Relaxed surfaces of CaAgPd6 (P4/mmm)

Miller indices refer to the conventional cell with roughly a = 5.8 Å, c = 4.1 Å. A slab's termination, or an adsorbate's site, needn't be the most stable one. Unless it was free, the lattice is the bulk crystal's, which may come from another functional.

A (201) slab (5 Ag, 5 Ca and 30 Pd atoms), relaxed in r2SCAN+rVV10:
40
Lattice="5.6 0 0 0 9.8872 0 0 0 24.3009" pbc="T T F"
Ca 0 6.72 7.107
Ag 2.8 1.755 7.534
Pd 0 1.82 7.568
Pd 1.415 4.209 7.618
Pd 4.185 4.209 7.618
Pd 2.8 6.693 7.643
Pd 1.427 9.211 7.594
Pd 4.173 9.211 7.594
Pd 0 5.188 9.77
Pd 1.402 7.579 9.835
Pd 4.198 7.579 9.835
Ca 0 0.204 9.858
Pd 2.8 0.188 9.902
Pd 1.433 2.667 9.859
Pd 4.167 2.667 9.859
Ag 2.8 5.11 9.864
Pd 1.423 6.039 12.091
Pd 4.177 6.039 12.091
Pd 1.423 1.049 12.209
Pd 4.177 1.049 12.209
Ca 0 3.544 12.15
Pd 2.8 3.544 12.15
Pd 0 8.487 12.15
Ag 2.8 8.487 12.15
Ag 2.8 1.977 14.437
Pd 1.433 4.42 14.442
Pd 4.167 4.42 14.442
Ca 0 6.883 14.442
Pd 2.8 6.899 14.399
Pd 0 1.9 14.531
Pd 1.402 9.395 14.466
Pd 4.198 9.395 14.466
Pd 2.8 0.394 16.658
Pd 1.415 2.878 16.683
Pd 4.185 2.878 16.683
Pd 0 5.268 16.733
Pd 1.427 7.763 16.707
Pd 4.173 7.763 16.707
Ag 2.8 5.332 16.767
Ca 0 0.367 17.194

A (101) slab (8 Ag, 8 Ca and 48 Pd atoms), relaxed in r2SCAN+rVV10:
64
Lattice="5.6 0 0 0 13.8505 0 0 0 28.1981" pbc="T T F"
Ag 2.8 11.596 7.625
Pd 0 11.928 7.664
Pd 1.451 0.128 8.496
Pd 4.149 0.128 8.496
Pd 1.427 6.866 8.495
Pd 4.173 6.866 8.495
Ca 0 2.627 8.635
Ca 0 9.339 8.712
Pd 2.8 9.226 9.2
Pd 2.8 2.36 9.302
Pd 1.431 4.693 9.995
Pd 4.169 4.693 9.995
Pd 1.421 11.614 10.002
Pd 4.179 11.614 10.002
Pd 0 0.225 10.789
Pd 0 7.106 10.806
Ag 2.8 0.081 10.886
Ag 2.8 7.012 10.867
Pd 1.399 2.443 11.63
Pd 4.201 2.443 11.63
Pd 1.405 9.357 11.607
Pd 4.195 9.357 11.607
Ca 0 4.81 12.446
Ca 0 11.741 12.438
Pd 2.8 4.764 12.495
Pd 2.8 11.684 12.476
Pd 1.421 0.231 13.264
Pd 4.179 0.231 13.264
Pd 1.422 7.158 13.26
Pd 4.178 7.158 13.26
Pd 0 2.529 14.11
Ag 2.8 2.527 14.109
Pd 0 9.456 14.089
Ag 2.8 9.458 14.089
Pd 1.422 4.826 14.939
Pd 4.178 4.826 14.939
Pd 1.421 11.754 14.934
Pd 4.179 11.754 14.934
Pd 2.8 0.301 15.722
Pd 2.8 7.22 15.703
Ca 0 0.243 15.76
Ca 0 7.174 15.753
Pd 1.405 2.627 16.592
Pd 4.195 2.627 16.592
Pd 1.399 9.542 16.568
Pd 4.201 9.542 16.568
Ag 2.8 4.973 17.331
Ag 2.8 11.904 17.312
Pd 0 4.879 17.393
Pd 0 11.76 17.409
Pd 1.421 0.37 18.196
Pd 4.179 0.37 18.196
Pd 1.431 7.291 18.203
Pd 4.169 7.291 18.203
Pd 2.8 9.624 18.896
Pd 2.8 2.759 18.998
Ca 0 2.645 19.486
Ca 0 9.358 19.564
Pd 1.427 5.118 19.703
Pd 4.173 5.118 19.703
Pd 1.451 11.857 19.702
Pd 4.149 11.857 19.702
Pd 0 0.056 20.534
Ag 2.8 0.388 20.573

A (001) slab (3 Ag, 3 Ca and 18 Pd atoms), relaxed in r2SCAN+rVV10 with the first 8 atoms held:
24
Lattice="5.6 0 0 0 5.6 0 0 0 25.2055" pbc="T T F"
Ca 0 0 11.584
Pd 2.8 0 11.584
Pd 0 2.8 11.584
Ag 2.8 2.8 11.584
Pd 1.431 1.431 13.621
Pd 4.169 1.431 13.621
Pd 1.431 4.169 13.621
Pd 4.169 4.169 13.621
Ca 0 0 7.23
Ag 2.8 2.8 7.464
Pd 2.8 0 7.672
Pd 0 2.8 7.672
Pd 1.426 1.426 9.547
Pd 4.174 1.426 9.547
Pd 1.426 4.174 9.547
Pd 4.174 4.174 9.547
Pd 2.8 0 15.632
Pd 0 2.8 15.632
Ca 0 0 15.659
Ag 2.8 2.8 15.67
Pd 1.416 1.416 17.64
Pd 4.184 1.416 17.64
Pd 1.416 4.184 17.64
Pd 4.184 4.184 17.64

A (100) slab (3 Ag, 3 Ca and 18 Pd atoms), relaxed in r2SCAN+rVV10 with the first 8 atoms held:
24
Lattice="4.0742 0 0 0 5.6 0 0 0 30.3893" pbc="T T F"
Pd 2.037 1.431 13.11
Pd 2.037 4.169 13.11
Pd 0 0 14.479
Ag 0 2.8 14.479
Pd 2.037 1.431 15.849
Pd 2.037 4.169 15.849
Ca 0 0 17.279
Pd 0 2.8 17.279
Pd 2.037 1.381 7.649
Pd 2.037 4.219 7.649
Pd 0 0 8.819
Ag 0 2.8 8.854
Pd 2.037 1.437 10.294
Pd 2.037 4.163 10.294
Ca 0 0 11.657
Pd 0 2.8 11.698
Pd 2.037 1.413 18.714
Pd 2.037 4.187 18.714
Ag 0 2.8 20.021
Pd 0 0 20.17
Pd 2.037 1.412 21.485
Pd 2.037 4.188 21.485
Pd 0 2.8 22.692
Ca 0 0 23.06
